Relaxed structures: Pm-3m HfIr3(100) on Fm-3m TiN(100)

5 cells of HfIr3(100) on 9 of TiN(100), with [02-1] along [011]; the film is strained by +2.3% and +2.3% in the plane and −1.7% along its normal. The learned potential PET-MAD placed the film on the substrate, for up to three pairs of terminations. DFT then relaxed up to 6 Å on each side of the interface, with the rest of the substrate held and the rest of the film rigid, and the same atoms of each slab alone.

The interface (15 Hf, 45 Ir, 54 N and 54 Ti atoms), relaxed in r2SCAN+rVV10:
168
Lattice="8.9787 0 0 0 8.9787 0 0 0 35.84" pbc="T T F"
N 0.001 0 6.694
N 2.994 0 6.694
N 5.987 0 6.694
N 0.001 2.993 6.694
N 2.994 2.993 6.694
N 5.987 2.993 6.694
N 0.001 5.985 6.694
N 2.994 5.985 6.694
N 5.987 5.985 6.694
Ti 1.496 1.494 6.876
Ti 4.489 1.494 6.876
Ti 7.482 1.494 6.876
Ti 1.496 4.487 6.876
Ti 4.489 4.487 6.876
Ti 7.482 4.487 6.876
Ti 1.496 7.48 6.876
Ti 4.489 7.48 6.876
Ti 7.482 7.48 6.876
N 1.496 1.495 8.857
N 4.489 1.495 8.857
N 7.482 1.495 8.857
Ti 2.991 2.991 8.877
Ti 5.984 2.991 8.877
Ti 8.976 2.991 8.877
N 1.496 4.488 8.857
N 4.489 4.488 8.857
N 7.482 4.488 8.857
Ti 2.991 5.984 8.877
Ti 5.984 5.984 8.877
Ti 8.976 5.984 8.877
N 1.496 7.481 8.857
N 4.489 7.481 8.857
N 7.482 7.481 8.857
Ti 2.991 8.977 8.877
Ti 5.984 8.977 8.877
Ti 8.976 8.977 8.877
Ti 1.494 1.496 10.957
Ti 4.487 1.496 10.957
Ti 7.48 1.496 10.957
N -0.001 2.992 10.986
N 2.992 2.992 10.986
N 5.985 2.992 10.986
Ti 1.494 4.489 10.957
Ti 4.487 4.489 10.957
Ti 7.48 4.489 10.957
N -0.001 5.984 10.986
N 2.992 5.984 10.986
N 5.985 5.984 10.986
Ti 1.494 7.482 10.957
Ti 4.487 7.482 10.957
Ti 7.48 7.482 10.957
N -0.001 8.977 10.986
N 2.992 8.977 10.986
N 5.985 8.977 10.986
N 4.488 1.496 13.038
Ti 5.987 0.007 13.074
N 1.492 1.495 13.058
N 7.484 1.496 13.058
Ti 2.988 2.985 13.073
Ti 5.977 2.995 13.074
Ti 8.971 2.994 13.091
N 1.49 4.49 13.089
N 4.487 4.492 13.058
N 7.482 4.493 13.089
Ti 2.989 5.979 13.09
Ti 5.986 5.991 13.09
Ti 8.977 5.985 13.085
N 1.493 7.477 13.089
N 4.488 7.479 13.058
N 7.485 7.48 13.089
Ti 0.004 8.976 13.09
Ti 2.998 8.975 13.073
N 0.012 0 15.248
N 5.996 0.006 15.21
Ti 1.499 1.475 15.162
Ti 4.487 1.496 15.152
Ti 7.476 1.516 15.162
N 2.979 2.986 15.21
N 5.978 3.004 15.21
N 8.963 2.992 15.247
Ti 1.461 4.472 15.2
Ti 4.467 4.484 15.162
Ti 7.463 4.522 15.2
N 2.991 5.972 15.247
N 5.983 5.999 15.248
Ti 1.511 7.449 15.2
Ti 4.508 7.486 15.162
Ti 7.513 7.499 15.2
N 2.997 8.966 15.21
N 8.977 5.985 15.276
N 4.487 1.496 17.145
N 1.508 1.475 17.207
N 7.467 1.516 17.208
N 4.466 4.475 17.207
N 4.508 7.495 17.208
N 1.476 4.452 17.335
N 7.443 4.507 17.334
N 1.531 7.463 17.334
N 7.499 7.519 17.334
Ti 0.074 0.034 17.399
Ti 6.042 0.101 17.413
Ti 2.933 2.89 17.413
Ti 8.902 2.957 17.397
Ti 5.882 3.05 17.413
Ti 3.026 5.91 17.398
Ti 5.948 6.06 17.398
Ti 3.093 8.92 17.413
Ti 8.976 5.985 17.496
Ir 1.02 4.193 19.415
Ir 7.183 4.96 19.415
Ir 1.788 7.009 19.415
Ir 7.951 7.777 19.415
Ir 8.974 1.496 19.634
Ir 4.485 5.985 19.634
Ir 2.726 0.654 19.722
Ir 6.244 2.337 19.722
Ir 3.644 3.255 19.722
Ir 5.326 8.715 19.721
Ir 8.975 5.985 21.352
Ir 7.214 0.53 21.453
Ir 1.756 2.459 21.453
Hf 8.102 3.326 21.495
Ir 5.45 4.224 21.453
Hf 2.655 5.113 21.495
Hf 6.315 6.856 21.495
Ir 3.521 7.745 21.453
Hf 0.867 8.644 21.495
Hf 4.485 1.495 21.605
Ir 2.671 0.593 23.408
Ir 8.975 1.496 23.401
Ir 6.299 2.397 23.408
Ir 3.583 3.309 23.408
Ir 0.889 4.201 23.412
Ir 7.192 5.092 23.412
Ir 4.485 5.984 23.401
Ir 1.779 6.878 23.412
Ir 8.081 7.767 23.412
Ir 5.387 8.661 23.408
Ir 7.18 0.596 25.349
Hf 4.483 1.497 25.302
Ir 1.793 2.392 25.349
Hf 8.074 3.293 25.302
Ir 5.384 4.188 25.349
Hf 2.687 5.088 25.302
Ir 8.976 5.983 25.349
Hf 6.278 6.884 25.302
Ir 3.588 7.779 25.349
Hf 0.891 8.68 25.302
Ir 2.692 0.596 27.294
Ir 0 1.494 27.294
Ir 6.283 2.392 27.294
Ir 3.591 3.289 27.294
Ir 0.896 4.188 27.294
Ir 7.183 5.085 27.294
Ir 4.488 5.983 27.294
Ir 1.796 6.881 27.294
Ir 8.079 7.779 27.294
Ir 5.387 8.677 27.294
Ir 7.183 0.593 29.157
Hf 4.486 1.496 29.155
Ir 1.795 2.389 29.157
Hf 8.077 3.292 29.155
Ir 5.387 4.184 29.157
Hf 2.69 5.087 29.155
Ir 0 5.98 29.157
Hf 6.281 6.883 29.155
Ir 3.591 7.776 29.157
Hf 0.894 8.679 29.155

The strained slab of Pm-3m HfIr3(100) alone (15 Hf and 45 Ir atoms), relaxed in r2SCAN+rVV10:
60
Lattice="8.9787 0 0 0 8.9787 0 0 0 23.04" pbc="T T F"
Ir 2.687 0.598 6.776
Ir 8.973 1.495 6.776
Ir 6.278 2.393 6.776
Ir 3.586 3.29 6.776
Ir 0.891 4.189 6.776
Ir 7.177 5.086 6.776
Ir 4.482 5.985 6.776
Ir 1.79 6.882 6.776
Ir 8.074 7.78 6.776
Ir 5.381 8.678 6.776
Ir 7.177 0.598 8.566
Hf 4.483 1.496 8.599
Ir 1.789 2.393 8.566
Hf 8.074 3.292 8.599
Ir 5.381 4.189 8.566
Hf 2.687 5.087 8.599
Ir 8.972 5.985 8.566
Hf 6.278 6.883 8.599
Ir 3.585 7.78 8.566
Hf 0.891 8.679 8.599
Ir 2.686 0.598 10.54
Ir 8.972 1.496 10.54
Ir 6.278 2.394 10.54
Ir 3.584 3.292 10.54
Ir 0.891 4.189 10.54
Ir 7.176 5.088 10.54
Ir 4.482 5.985 10.54
Ir 1.789 6.883 10.54
Ir 8.074 7.781 10.54
Ir 5.38 8.679 10.54
Hf 4.48 1.498 12.416
Hf 8.071 3.293 12.416
Hf 2.684 5.089 12.416
Hf 6.276 6.885 12.416
Hf 0.888 8.681 12.416
Ir 7.177 0.597 12.462
Ir 1.79 2.393 12.462
Ir 5.381 4.188 12.462
Ir 8.973 5.984 12.462
Ir 3.586 7.78 12.462
Ir 2.689 0.597 14.407
Ir 8.976 1.494 14.408
Ir 6.28 2.393 14.407
Ir 3.589 3.29 14.408
Ir 0.893 4.188 14.407
Ir 7.18 5.086 14.408
Ir 4.485 5.984 14.407
Ir 1.793 6.882 14.408
Ir 8.076 7.78 14.407
Ir 5.384 8.677 14.408
Ir 7.18 0.594 16.27
Hf 4.483 1.497 16.269
Ir 1.793 2.39 16.27
Hf 8.074 3.292 16.269
Ir 5.384 4.185 16.27
Hf 2.687 5.088 16.269
Ir 8.976 5.981 16.27
Hf 6.279 6.884 16.269
Ir 3.588 7.777 16.27
Hf 0.891 8.68 16.269

The interface (15 Hf, 45 Ir, 54 N and 54 Ti atoms), relaxed in r2SCAN+rVV10:
168
Lattice="8.9787 0 0 0 8.9787 0 0 0 35.84" pbc="T T F"
N 0.001 0 6.701
N 2.994 0 6.701
N 5.987 0 6.701
N 0.001 2.993 6.701
N 2.994 2.993 6.701
N 5.987 2.993 6.701
N 0.001 5.985 6.701
N 2.994 5.985 6.701
N 5.987 5.985 6.701
Ti 1.496 1.494 6.884
Ti 4.489 1.494 6.884
Ti 7.482 1.494 6.884
Ti 1.496 4.487 6.884
Ti 4.489 4.487 6.884
Ti 7.482 4.487 6.884
Ti 1.496 7.48 6.884
Ti 4.489 7.48 6.884
Ti 7.482 7.48 6.884
N 1.496 1.495 8.865
N 4.489 1.495 8.865
N 7.482 1.495 8.865
Ti 2.991 2.991 8.885
Ti 5.984 2.991 8.885
Ti 8.976 2.991 8.885
N 1.496 4.488 8.865
N 4.489 4.488 8.865
N 7.482 4.488 8.865
Ti 2.991 5.984 8.885
Ti 5.984 5.984 8.885
Ti 8.976 5.984 8.885
N 1.496 7.481 8.865
N 4.489 7.481 8.865
N 7.482 7.481 8.865
Ti 2.991 8.977 8.885
Ti 5.984 8.977 8.885
Ti 8.976 8.977 8.885
Ti 1.494 1.496 10.965
Ti 4.487 1.496 10.965
Ti 7.48 1.496 10.965
N -0.001 2.992 10.994
N 2.992 2.992 10.994
N 5.985 2.992 10.994
Ti 1.494 4.489 10.965
Ti 4.487 4.489 10.965
Ti 7.48 4.489 10.965
N -0.001 5.984 10.994
N 2.992 5.984 10.994
N 5.985 5.984 10.994
Ti 1.494 7.482 10.965
Ti 4.487 7.482 10.965
Ti 7.48 7.482 10.965
N -0.001 8.977 10.994
N 2.992 8.977 10.994
N 5.985 8.977 10.994
Ti 2.989 2.997 13.048
Ti 3.01 0.008 13.104
N 1.503 1.496 13.071
N 4.494 1.502 13.062
N 7.487 1.503 13.086
Ti 0.013 2.986 13.107
Ti 5.983 3.007 13.103
N 1.493 4.488 13.066
N 4.489 4.497 13.058
N 7.483 4.495 13.085
Ti 2.985 5.98 13.106
Ti 5.995 6.005 13.092
Ti 8.975 5.993 13.092
N 1.5 7.484 13.089
N 4.491 7.487 13.082
N 7.49 7.488 13.078
Ti -0.001 8.976 13.093
Ti 6.001 8.978 13.089
N 0.028 0.016 15.233
N 5.995 0.027 15.222
Ti 1.575 1.494 15.185
Ti 7.502 1.459 15.184
Ti 4.502 1.565 15.165
N 3.001 3.001 15.172
N 6.01 3.033 15.172
N 8.968 2.967 15.2
Ti 1.491 4.425 15.17
Ti 4.43 4.503 15.151
Ti 7.479 4.55 15.181
N 0.008 5.978 15.226
N 2.969 6.008 15.18
N 5.978 6.001 15.215
Ti 1.454 7.479 15.189
Ti 4.548 7.507 15.176
Ti 7.497 7.501 15.178
N 3.033 8.966 15.192
Ti 5.91 3.168 17.141
Ti 3.153 0.032 17.176
Ti 0.046 2.869 17.194
Ti 2.855 5.901 17.158
Ti 6.071 0.083 17.31
N 1.628 1.423 17.322
N 4.569 1.609 17.277
N 1.421 4.398 17.341
N 4.412 4.577 17.296
Ti 8.915 5.953 17.287
Ti 5.962 6.087 17.269
Ti 0.09 8.928 17.321
N 7.458 4.494 17.389
N 1.531 7.454 17.385
N 7.507 7.516 17.367
N 7.489 1.546 17.471
N 4.486 7.487 17.464
Ti 3.021 3 17.724
Ir 6.844 4.784 19.436
Ir 1.375 6.853 19.432
Ir 8.391 1.333 19.521
Ir 4.839 8.382 19.518
Hf 7.569 7.549 19.642
Hf 2.069 0.564 19.721
Hf 5.706 2.051 19.714
Hf 0.586 4.117 19.698
Hf 4.129 5.676 19.69
Ir 3.121 3.09 20.06
Ir 6.688 0.351 21.509
Ir 4.037 1.166 21.526
Ir 1.187 2.183 21.539
Ir 7.609 3.101 21.507
Ir 5.051 4.015 21.511
Ir 2.201 5.028 21.523
Ir 8.513 5.816 21.498
Ir 5.83 6.661 21.508
Ir 3.089 7.582 21.504
Ir 0.37 8.488 21.501
Ir 3.114 3.096 23.429
Hf 2.2 0.393 23.48
Ir 8.473 1.297 23.492
Hf 5.811 2.186 23.479
Hf 0.413 4.009 23.484
Ir 6.731 4.894 23.487
Hf 4.022 5.791 23.481
Ir 1.309 6.711 23.488
Hf 7.602 7.582 23.49
Ir 4.906 8.453 23.49
Ir 6.703 0.401 25.384
Ir 4.009 1.298 25.384
Ir 1.316 2.197 25.384
Ir 7.601 3.094 25.384
Ir 4.907 3.993 25.384
Ir 2.213 4.89 25.384
Ir 8.499 5.789 25.384
Ir 5.805 6.685 25.384
Ir 3.112 7.584 25.384
Ir 0.418 8.481 25.384
Hf 2.215 0.405 27.301
Hf 5.806 2.201 27.301
Hf 0.419 3.996 27.301
Hf 4.01 5.792 27.301
Hf 7.602 7.588 27.301
Ir 8.498 1.298 27.352
Ir 3.111 3.094 27.352
Ir 6.702 4.889 27.352
Ir 1.315 6.685 27.352
Ir 4.907 8.481 27.352
Ir 6.702 0.4 29.131
Ir 4.015 1.295 29.131
Ir 1.315 2.196 29.131
Ir 7.607 3.091 29.131
Ir 4.907 3.991 29.131
Ir 2.219 4.887 29.131
Ir 8.498 5.787 29.131
Ir 5.811 6.683 29.131
Ir 3.111 7.583 29.131
Ir 0.424 8.478 29.131

The strained slab of Pm-3m HfIr3(100) alone (15 Hf and 45 Ir atoms), relaxed in r2SCAN+rVV10:
60
Lattice="8.9787 0 0 0 8.9787 0 0 0 23.04" pbc="T T F"
Hf 2.254 0.454 6.829
Ir 8.54 1.35 6.84
Hf 5.846 2.249 6.829
Ir 3.153 3.146 6.84
Hf 0.458 4.046 6.829
Ir 6.745 4.942 6.84
Hf 4.049 5.841 6.829
Ir 1.357 6.737 6.84
Hf 7.641 7.637 6.829
Ir 4.949 8.533 6.84
Ir 6.744 0.453 8.659
Ir 4.051 1.351 8.658
Ir 1.357 2.249 8.658
Ir 7.642 3.146 8.658
Ir 4.949 4.045 8.658
Ir 2.255 4.942 8.658
Ir 8.54 5.84 8.658
Ir 5.846 6.738 8.658
Ir 3.153 7.636 8.658
Ir 0.459 8.534 8.658
Hf 2.255 0.453 10.623
Ir 8.54 1.351 10.62
Hf 5.846 2.249 10.623
Ir 3.153 3.147 10.62
Hf 0.459 4.045 10.623
Ir 6.744 4.942 10.62
Hf 4.05 5.84 10.623
Ir 1.357 6.738 10.62
Hf 7.642 7.636 10.623
Ir 4.949 8.534 10.62
Ir 6.744 0.454 12.522
Ir 4.05 1.35 12.522
Ir 1.357 2.249 12.522
Ir 7.642 3.146 12.522
Ir 4.949 4.045 12.522
Ir 2.255 4.942 12.522
Ir 8.54 5.841 12.522
Ir 5.846 6.738 12.522
Ir 3.153 7.637 12.522
Ir 0.459 8.533 12.522
Hf 2.256 0.457 14.439
Hf 5.847 2.253 14.439
Hf 0.46 4.049 14.439
Hf 4.052 5.844 14.439
Hf 7.643 7.64 14.439
Ir 8.539 1.35 14.489
Ir 3.152 3.146 14.489
Ir 6.744 4.942 14.489
Ir 1.356 6.737 14.489
Ir 4.948 8.533 14.489
Ir 6.744 0.452 16.269
Ir 4.056 1.348 16.268
Ir 1.356 2.248 16.269
Ir 7.648 3.143 16.268
Ir 4.948 4.044 16.269
Ir 2.261 4.939 16.268
Ir 8.539 5.839 16.269
Ir 5.852 6.735 16.268
Ir 3.152 7.635 16.269
Ir 0.465 8.531 16.268
